Relaxed structures from a DFT study of the Σ17 (530)[001] symmetric tilt grain boundary in C11b MoSi2

They can include metastable forms and reference structures, such as a clean host or a free molecule. Learned potentials proposed many of the starting structures, and made any amorphous part.

One form of the boundary (44 Mo and 88 Si atoms), relaxed in r2SCAN:
132
Lattice="7.8181 0 0 -3.9091 9.3347 0 0 0 24.5449" pbc="T T T"
Mo -1.006 7.592 0.248
Si 1.617 7.598 0.258
Si 4.196 7.6 0.252
Si 1.614 0.452 0.836
Si 4.195 0.455 0.833
Mo 6.814 0.465 0.834
Mo 2.902 2.645 1.374
Si 0.291 2.656 1.375
Si 5.52 2.666 1.378
Mo -1.004 4.85 1.917
Si 1.62 4.844 1.941
Si 4.204 4.848 1.956
Si 0.283 7.04 2.446
Si -2.295 7.034 2.454
Mo 2.901 7.055 2.468
Si -3.624 9.25 2.996
Mo -1.005 9.214 3.001
Si 1.592 9.238 3.033
Si 1.621 2.131 3.61
Si 4.189 2.118 3.58
Mo 6.803 2.106 3.551
Si 0.284 4.233 4.113
Mo 2.953 4.287 4.084
Si 5.525 4.238 4.248
Si 1.583 6.367 4.542
Mo -1.016 6.435 4.627
Si 4.236 6.5 4.628
Si -2.342 8.801 5.132
Mo 2.868 8.779 5.132
Si 0.285 8.852 5.244
Mo 2.888 1.515 5.726
Si 0.32 1.559 5.692
Si 5.43 1.677 5.686
Si 2.245 4.876 6.576
Mo 1.005 7.135 6.768
Si -0.243 4.955 6.934
Mo 4.907 5.081 6.895
Si 3.473 7.141 6.855
Si -1.501 7.228 6.872
Si 6.257 2.91 7.602
Si 3.585 3.006 7.564
Mo 0.979 2.869 7.684
Si 2.282 0.583 8.079
Mo 4.97 0.601 8.097
Si 7.531 0.567 8.055
Mo -2.898 7.748 8.795
Si -0.271 7.804 8.822
Si 2.282 7.781 8.816
Si 3.589 5.549 9.231
Si -1.596 5.557 9.232
Mo 0.967 5.569 9.352
Mo 4.903 3.384 9.743
Si -0.285 3.376 9.808
Si 2.292 3.389 9.781
Mo 1.022 1.181 10.346
Si 3.622 1.192 10.293
Si 6.208 1.191 10.28
Si -1.607 8.335 10.941
Si 3.622 8.343 10.943
Mo 1.013 8.354 10.936
Si -0.284 6.119 11.456
Si 2.295 6.122 11.462
Mo 4.909 6.122 11.452
Si -1.617 3.935 11.992
Mo 1.001 3.921 12.019
Si 3.621 3.939 12.003
Si -0.287 1.735 12.525
Si 2.292 1.737 12.53
Mo 4.915 1.743 12.521
Mo -2.905 8.87 13.107
Si -0.286 8.879 13.105
Si 2.295 8.883 13.108
Mo 1.007 6.69 13.647
Si 3.618 6.678 13.648
Si -1.611 6.669 13.65
Si -0.295 4.486 14.228
Si 2.289 4.491 14.213
Mo 4.913 4.485 14.19
Mo 1.008 2.28 14.74
Si 3.627 2.295 14.718
Si 6.204 2.3 14.726
Si 2.317 0.097 15.305
Mo 4.914 0.121 15.273
Si 7.533 0.085 15.268
Mo -2.894 7.229 15.823
Si -0.28 7.217 15.852
Si 2.288 7.204 15.883
Mo 0.956 5.048 16.356
Si 3.625 5.102 16.385
Si -1.616 5.097 16.521
Si 2.326 2.967 16.815
Si -0.327 2.835 16.901
Mo 4.925 2.9 16.9
Si 6.252 0.533 17.405
Mo 1.041 0.555 17.405
Si 3.624 0.482 17.517
Si -1.521 7.657 17.959
Mo 1.021 7.82 17.999
Si 3.589 7.775 17.965
Si 1.664 4.459 18.849
Mo 2.904 2.2 19.041
Si 5.41 2.107 19.144
Si 0.436 2.193 19.127
Mo -0.998 4.254 19.167
Si 4.152 4.38 19.206
Si 0.324 6.328 19.836
Si -2.348 6.425 19.874
Mo 2.93 6.465 19.957
Si -3.622 8.767 20.328
Mo -1.061 8.734 20.37
Si 1.627 8.752 20.351
Si 4.18 1.531 21.094
Si 1.627 1.554 21.088
Mo 6.807 1.587 21.068
Si 0.32 3.785 21.504
Si 5.505 3.777 21.504
Mo 2.942 3.766 21.625
Mo -0.994 5.951 22.015
Si 1.618 5.946 22.053
Si 4.194 5.959 22.08
Si -2.299 8.144 22.552
Si 0.287 8.143 22.565
Mo 2.887 8.153 22.618
Si 0.287 0.992 23.216
Mo 2.896 0.981 23.209
Si 5.516 0.999 23.213
Mo -1 3.212 23.724
Si 1.614 3.213 23.734
Si 4.193 3.216 23.728
Si 0.288 5.396 24.275
Mo 2.908 5.414 24.291
Si 5.526 5.4 24.264

One form of the boundary (44 Mo and 88 Si atoms), relaxed in r2SCAN:
132
Lattice="7.8181 0 0 -3.9091 9.3347 0 0 0 24.8363" pbc="T T T"
Mo -2.915 7.503 0.447
Si -0.299 7.502 0.464
Si 2.276 7.503 0.463
Si 2.288 0.368 0.982
Mo 4.896 0.371 0.976
Si 7.509 0.367 0.981
Mo 0.983 2.572 1.546
Si 3.604 2.585 1.501
Si 6.184 2.586 1.518
Si 2.268 4.761 2.132
Mo 4.901 4.779 2.102
Si -0.313 4.748 2.179
Si -1.617 6.948 2.673
Si 3.616 6.949 2.685
Mo 0.989 6.962 2.704
Mo -2.905 9.101 3.119
Si 2.297 9.144 3.181
Si -0.288 9.183 3.155
Si -0.344 1.897 3.603
Mo 4.864 2.058 3.624
Si 2.318 2.038 3.667
Mo 0.936 4.197 4.35
Si 3.617 4.207 4.281
Si -1.657 4.248 4.464
Si 2.316 6.317 4.807
Mo 4.901 6.372 4.885
Si -0.363 6.523 4.882
Mo 1.09 8.881 5.35
Si -1.535 9.135 5.294
Si 3.637 9.276 5.467
Mo 6.81 2.306 5.904
Si 1.517 2.166 5.99
Si 4.244 1.85 6.074
Mo 2.935 7.296 6.95
Si 1.655 4.97 6.962
Si -2.364 7.576 6.993
Si 0.439 7.253 7.089
Mo -0.958 5.126 7.185
Si 4.188 5.075 7.26
Si 5.504 2.928 7.931
Si 0.29 2.942 7.958
Mo 2.914 2.913 7.976
Si 4.202 0.666 8.405
Mo 6.801 0.728 8.536
Si 1.622 0.732 8.562
Mo -0.994 7.843 9.064
Si 1.66 7.867 9.077
Si 4.201 7.882 9.062
Si 0.321 5.628 9.493
Si -2.289 5.65 9.499
Mo 2.95 5.64 9.59
Mo -0.989 3.49 10.112
Si 1.628 3.479 10.138
Si 4.218 3.465 10.133
Si 5.534 1.273 10.64
Si 0.29 1.28 10.681
Mo 2.913 1.28 10.693
Si -2.29 8.416 11.233
Si 0.307 8.425 11.231
Mo 2.917 8.406 11.248
Mo -0.985 6.213 11.742
Si 1.632 6.199 11.744
Si 4.207 6.195 11.735
Si 0.299 4.026 12.331
Mo 2.919 4.016 12.347
Si 5.535 4.025 12.328
Si 1.633 1.832 12.881
Si 4.208 1.832 12.882
Mo 6.825 1.832 12.865
Si -3.6 8.968 13.399
Mo -0.987 8.964 13.394
Si 1.621 8.967 13.4
Si -2.275 6.748 13.936
Si 0.305 6.75 13.919
Mo 2.926 6.763 13.964
Mo -0.992 4.556 14.52
Si 1.641 4.573 14.55
Si 4.222 4.587 14.597
Si 0.293 2.386 15.103
Mo 2.92 2.373 15.122
Si 5.527 2.387 15.092
Mo 6.814 0.234 15.538
Si 1.612 0.191 15.599
Si 4.197 0.152 15.573
Mo -0.955 7.277 16.042
Si 4.253 7.438 16.021
Si 1.591 7.296 16.085
Si 0.292 5.127 16.699
Mo 2.973 5.138 16.768
Si 5.566 5.087 16.882
Si 1.593 3.017 17.225
Si 4.272 2.812 17.3
Mo -0.992 2.963 17.303
Si 5.444 0.2 17.712
Mo 2.819 0.454 17.768
Si 0.272 0.058 17.885
Mo -2.901 7.028 18.322
Si 2.392 7.169 18.409
Si -0.335 7.484 18.492
Si 6.273 1.759 19.411
Mo 0.974 2.038 19.368
Si 2.254 4.364 19.38
Si 3.47 2.082 19.507
Mo 4.867 4.209 19.603
Si -0.278 4.259 19.679
Si -1.595 6.407 20.349
Mo 0.995 6.421 20.394
Si 3.619 6.392 20.376
Si -0.293 8.669 20.823
Mo -2.892 8.607 20.954
Si 2.288 8.602 20.98
Si -0.292 1.453 21.48
Si 2.25 1.468 21.495
Mo 4.904 1.491 21.482
Si 3.588 3.707 21.911
Si 6.198 3.685 21.917
Mo 0.959 3.694 22.008
Mo 4.898 5.845 22.531
Si -0.309 5.87 22.551
Si 2.281 5.856 22.556
Si -1.625 8.062 23.058
Mo 0.996 8.055 23.111
Si 3.619 8.055 23.1
Si 3.602 0.91 23.649
Mo 0.993 0.929 23.666
Si 6.199 0.919 23.651
Si -0.298 3.14 24.153
Si 2.277 3.136 24.162
Mo 4.894 3.122 24.16
Si -1.626 5.31 24.746
Si 3.61 5.309 24.749
Mo 0.99 5.319 24.765

One form of the boundary (42 Mo and 84 Si atoms), relaxed in r2SCAN:
126
Lattice="7.8181 0 0 -3.9091 9.3347 0 0 0 23.8404" pbc="T T T"
Mo -2.001 5.763 0.017
Si 0.623 5.755 0.025
Si 3.197 5.755 0.03
Si -3.297 7.968 0.53
Si -0.703 7.964 0.516
Mo 1.918 7.968 0.536
Mo 1.916 0.817 1.206
Si 4.519 0.835 1.204
Si 7.122 0.847 1.195
Si 0.638 3.008 1.821
Mo 5.817 3.03 1.781
Si 3.198 2.987 1.86
Si -0.696 5.194 2.282
Mo 1.918 5.202 2.275
Si 4.522 5.185 2.268
Mo -2.008 7.371 2.612
Si 0.628 7.418 2.624
Si 3.22 7.461 2.677
Si 3.205 0.156 3.349
Mo 5.834 0.271 3.267
Si 0.576 0.281 3.407
Si -0.703 2.499 4.025
Mo 1.901 2.44 4.083
Si 4.551 2.463 4.192
Si 0.65 4.742 4.616
Si 3.197 4.707 4.59
Mo 5.836 4.695 4.569
Si 4.541 6.942 4.705
Mo 1.902 7.016 4.75
Si -0.633 7.245 4.68
Si 6.482 0.135 5.68
Mo 3.909 0.332 5.749
Si 1.336 0.135 5.818
Mo -1.902 7.016 6.749
Si 3.277 6.942 6.793
Si 0.633 7.245 6.818
Si -0.65 4.742 6.882
Mo 1.982 4.695 6.929
Si 4.621 4.707 6.909
Si 3.267 2.463 7.306
Mo 5.917 2.44 7.415
Si 0.703 2.499 7.473
Si 4.613 0.156 8.149
Si 7.243 0.281 8.091
Mo 1.985 0.271 8.231
Si 4.599 7.461 8.821
Si -0.628 7.418 8.874
Mo 2.008 7.371 8.886
Mo -1.918 5.202 9.224
Si 0.696 5.194 9.216
Si 3.296 5.185 9.23
Si 4.62 2.987 9.638
Si -0.638 3.008 9.677
Mo 2.001 3.03 9.717
Si 0.696 0.847 10.303
Si 3.299 0.835 10.294
Mo 5.902 0.817 10.292
Mo -1.918 7.968 10.962
Si 0.703 7.964 10.982
Si 3.297 7.968 10.969
Si -0.623 5.755 11.473
Mo 2.001 5.763 11.481
Si 4.621 5.755 11.468
Si 3.286 3.58 11.945
Mo 5.91 3.572 11.937
Si 0.712 3.579 11.95
Si 4.612 1.37 12.437
Si 7.206 1.367 12.45
Mo 1.991 1.367 12.456
Si -3.213 8.488 13.115
Si -0.61 8.5 13.124
Mo 1.993 8.518 13.127
Mo -1.908 6.304 13.701
Si 3.271 6.327 13.741
Si 0.711 6.347 13.781
Si -0.613 4.15 14.188
Mo 1.991 4.133 14.195
Si 4.605 4.14 14.202
Si 3.281 1.917 14.544
Mo 5.917 1.963 14.533
Si 0.69 1.874 14.598
Mo -1.925 9.064 15.187
Si 3.334 9.054 15.327
Si 0.704 9.179 15.27
Si 4.612 6.836 15.945
Mo 2.008 6.894 16.003
Si -0.642 6.872 16.113
Mo -1.927 4.64 16.489
Si 0.712 4.627 16.51
Si 3.259 4.593 16.536
Si 4.542 2.09 16.601
Si -0.632 2.392 16.625
Mo 2.007 2.319 16.67
Si -2.573 9.2 17.601
Mo 0 9.003 17.669
Si 2.573 9.2 17.738
Si 3.276 2.09 18.738
Mo 5.811 2.319 18.669
Si 0.632 2.392 18.713
Si -0.712 4.627 18.829
Mo 1.927 4.64 18.849
Si 4.559 4.593 18.802
Si 0.642 6.872 19.226
Mo -2.008 6.894 19.335
Si 3.206 6.836 19.394
Si -3.334 9.054 20.011
Si -0.704 9.179 20.069
Mo 1.925 9.064 20.151
Si -0.69 1.874 20.741
Si 4.537 1.917 20.795
Mo 1.901 1.963 20.806
Si 3.213 4.14 21.136
Mo 5.827 4.133 21.144
Si 0.613 4.15 21.151
Si -0.711 6.347 21.558
Mo 1.908 6.304 21.638
Si 4.547 6.327 21.597
Mo -1.993 8.518 22.212
Si 0.61 8.5 22.214
Si 3.213 8.488 22.223
Si 0.612 1.367 22.889
Si 3.206 1.37 22.902
Mo 5.827 1.367 22.882
Si -0.712 3.579 23.388
Mo 1.908 3.572 23.402
Si 4.532 3.58 23.394

The cleaved cell (44 Mo and 88 Si atoms), relaxed in r2SCAN:
132
Lattice="7.8181 0 0 -3.9091 9.3347 0 0 0 37.5449" pbc="T T F"
Si -1.554 7.106 6.859
Si 3.573 7.104 6.858
Mo 1.01 7.149 6.995
Si -0.264 5.037 7.514
Si 2.283 5.036 7.514
Mo 4.919 5.017 7.534
Si 3.655 2.828 8.029
Si 6.182 2.828 8.029
Mo 1.009 2.878 8.074
Si -0.257 0.657 8.501
Si 2.276 0.657 8.498
Mo 4.919 0.634 8.564
Si -0.302 7.785 8.994
Si 2.321 7.784 8.995
Mo -2.899 7.77 9.057
Si -1.609 5.581 9.618
Si 3.628 5.58 9.617
Mo 1.01 5.573 9.68
Si -0.28 3.386 10.173
Si 2.298 3.385 10.175
Mo 4.917 3.395 10.215
Mo 1.009 1.194 10.727
Si 3.631 1.188 10.677
Si 6.203 1.187 10.677
Si -1.607 8.332 11.235
Mo 1.008 8.333 11.245
Si 3.626 8.333 11.24
Si -0.284 6.143 11.828
Si 2.303 6.143 11.821
Mo 4.919 6.147 11.817
Si -1.604 3.945 12.371
Mo 1.008 3.94 12.385
Si 3.624 3.95 12.381
Si -0.285 1.74 12.897
Si 2.298 1.74 12.909
Mo 4.916 1.737 12.905
Si -0.285 8.878 13.437
Si 2.296 8.881 13.438
Mo -2.902 8.875 13.453
Si -1.609 6.684 14.009
Mo 1.01 6.7 14.005
Si 3.621 6.691 14.005
Si -0.292 4.498 14.599
Si 2.291 4.501 14.58
Mo 4.917 4.496 14.557
Mo 1.009 2.291 15.105
Si 3.628 2.302 15.085
Si 6.207 2.306 15.09
Mo 4.916 0.125 15.629
Si 7.535 0.09 15.616
Si 2.318 0.101 15.654
Mo -2.892 7.236 16.183
Si -0.279 7.225 16.208
Si 2.29 7.214 16.239
Mo 0.958 5.058 16.722
Si 3.626 5.111 16.749
Si -1.615 5.108 16.89
Si 2.326 2.977 17.178
Si -0.326 2.842 17.263
Mo 4.925 2.906 17.265
Si 6.253 0.54 17.756
Mo 1.043 0.561 17.763
Si 3.625 0.491 17.865
Si -1.517 7.664 18.315
Si 3.588 7.784 18.321
Mo 1.022 7.828 18.357
Si 1.66 4.458 19.218
Mo 2.902 2.203 19.4
Si 5.41 2.107 19.505
Si 0.432 2.193 19.488
Mo -1 4.26 19.524
Si 4.152 4.386 19.567
Si 0.318 6.335 20.19
Si -2.352 6.43 20.236
Mo 2.926 6.474 20.312
Mo -1.067 8.737 20.724
Si -3.626 8.775 20.682
Si 1.623 8.761 20.71
Si 1.624 1.561 21.448
Mo 6.803 1.594 21.428
Si 4.177 1.537 21.456
Si 0.315 3.789 21.871
Si 5.502 3.782 21.867
Mo 2.937 3.772 21.979
Mo -0.998 5.957 22.369
Si 1.614 5.952 22.408
Si 4.19 5.965 22.438
Si -2.305 8.148 22.909
Si 0.281 8.149 22.926
Mo 2.882 8.161 22.972
Si 0.282 0.998 23.577
Mo 2.891 0.991 23.569
Si 5.511 1.006 23.578
Mo -1.003 3.216 24.082
Si 1.608 3.215 24.106
Si 4.19 3.218 24.091
Si 0.288 5.403 24.624
Mo 2.902 5.411 24.64
Si 5.519 5.402 24.623
Mo -1.012 7.592 25.138
Si 1.603 7.603 25.149
Si 4.196 7.603 25.157
Si 1.602 0.46 25.74
Si 4.191 0.46 25.738
Mo 6.806 0.47 25.738
Si 0.282 2.66 26.301
Mo 2.898 2.655 26.295
Si 5.514 2.662 26.301
Mo -1.011 4.854 26.81
Si 1.613 4.849 26.857
Si 4.183 4.849 26.852
Mo 2.897 7.055 27.322
Si -2.301 7.041 27.363
Si 0.278 7.042 27.36
Si -3.63 9.237 27.931
Mo -1.012 9.226 27.866
Si 1.606 9.237 27.931
Mo 6.806 2.094 28.486
Si 1.587 2.108 28.552
Si 4.208 2.109 28.553
Si 0.257 4.316 29.033
Mo 2.896 4.293 28.971
Si 5.538 4.316 29.03
Mo -1.012 6.535 29.465
Si 1.631 6.486 29.508
Si 4.161 6.485 29.508
Si -2.286 8.692 30.033
Si 0.262 8.692 30.034
Mo 2.896 8.672 30.011
Mo 2.897 1.469 30.551
Si 0.332 1.428 30.687
Si 5.462 1.43 30.685

The cleaved cell (44 Mo and 88 Si atoms), relaxed in r2SCAN:
132
Lattice="7.8181 0 0 -3.9091 9.3347 0 0 0 37.5449" pbc="T T F"
Si -1.46 7.081 6.744
Mo 0.99 7.145 6.76
Si 2.302 5.028 7.211
Si -0.246 5.004 7.273
Mo 4.921 5.029 7.278
Mo 1.011 2.874 7.846
Si 3.636 2.855 7.783
Si 6.191 2.877 7.77
Si -0.254 0.667 8.275
Si 2.285 0.663 8.279
Mo 4.926 0.677 8.309
Mo -2.857 7.796 8.835
Si -0.252 7.82 8.764
Si 2.338 7.79 8.756
Si 3.636 5.621 9.326
Si -1.589 5.593 9.369
Mo 1.03 5.576 9.43
Si -0.268 3.401 9.928
Si 2.318 3.408 9.927
Mo 4.933 3.418 9.961
Si 3.648 1.212 10.432
Si 6.217 1.212 10.426
Mo 1.023 1.219 10.489
Si -1.596 8.35 10.97
Mo 1.032 8.356 10.993
Si 3.641 8.356 10.998
Si -0.266 6.162 11.575
Si 2.324 6.16 11.559
Mo 4.936 6.167 11.563
Si -1.591 3.968 12.12
Mo 1.023 3.963 12.139
Si 3.64 3.974 12.126
Si -0.273 1.766 12.649
Si 2.315 1.765 12.66
Mo 4.93 1.762 12.657
Mo -2.887 8.899 13.201
Si -0.27 8.902 13.186
Si 2.312 8.905 13.189
Si 3.636 6.714 13.75
Si -1.593 6.708 13.754
Mo 1.026 6.725 13.75
Si -0.278 4.524 14.347
Si 2.307 4.528 14.327
Mo 4.932 4.522 14.304
Si 3.641 2.327 14.835
Si 6.221 2.331 14.841
Mo 1.024 2.315 14.854
Si 2.334 0.127 15.403
Si 7.549 0.115 15.364
Mo 4.93 0.151 15.377
Mo -2.877 7.263 15.928
Si 2.305 7.24 15.986
Si -0.263 7.251 15.953
Mo 0.974 5.084 16.469
Si 3.64 5.138 16.497
Si -1.598 5.135 16.638
Si 2.342 3.004 16.926
Si -0.313 2.869 17.011
Mo 4.939 2.935 17.011
Mo 1.058 0.587 17.511
Si 6.269 0.566 17.504
Si 3.639 0.516 17.616
Si -1.501 7.689 18.062
Si 3.604 7.81 18.068
Mo 1.037 7.854 18.104
Si 1.677 4.488 18.967
Mo 2.919 2.232 19.148
Si 0.449 2.223 19.234
Si 5.425 2.137 19.252
Mo -0.983 4.29 19.269
Si 4.168 4.414 19.315
Si 0.336 6.366 19.942
Si -2.336 6.46 19.984
Mo 2.943 6.502 20.061
Si -3.609 8.805 20.426
Mo -1.05 8.768 20.474
Si 1.64 8.79 20.457
Si 1.641 1.592 21.196
Si 4.193 1.568 21.204
Mo 6.82 1.624 21.174
Si 0.333 3.82 21.617
Si 5.518 3.815 21.61
Mo 2.953 3.802 21.725
Mo -0.982 5.988 22.118
Si 1.63 5.983 22.156
Si 4.207 5.995 22.19
Si -2.289 8.18 22.657
Si 0.299 8.18 22.674
Mo 2.899 8.192 22.718
Si 0.298 1.031 23.323
Mo 2.907 1.023 23.318
Si 5.528 1.037 23.324
Mo -0.987 3.251 23.826
Si 4.206 3.253 23.831
Si 1.624 3.253 23.851
Si 0.305 5.438 24.373
Mo 2.914 5.445 24.389
Si 5.541 5.433 24.384
Mo -0.994 7.628 24.887
Si 1.622 7.634 24.899
Si 4.211 7.636 24.903
Si 1.619 0.492 25.484
Si 4.208 0.492 25.486
Mo 6.822 0.503 25.484
Si 0.293 2.707 26.041
Mo 2.912 2.691 26.036
Si 5.527 2.698 26.037
Mo -1.007 4.884 26.565
Si 4.197 4.889 26.571
Si 1.614 4.875 26.651
Si -2.281 7.081 27.109
Si 0.293 7.074 27.106
Mo 2.915 7.083 27.079
Mo -0.99 9.27 27.62
Si -3.612 9.259 27.665
Si 1.622 9.274 27.68
Si 1.624 2.122 28.218
Mo 6.815 2.124 28.217
Si 4.23 2.15 28.294
Si 5.526 4.355 28.748
Mo 2.895 4.334 28.775
Si 0.181 4.352 29.022
Mo -0.999 6.565 29.194
Si 1.633 6.531 29.275
Si 4.199 6.547 29.264
Si -2.256 8.716 29.797
Si 0.298 8.686 29.809
Mo 2.934 8.727 29.752
Si 0.332 1.454 30.288
Mo 2.917 1.526 30.294
Si 5.457 1.414 30.46
Si 1.579 3.611 30.801
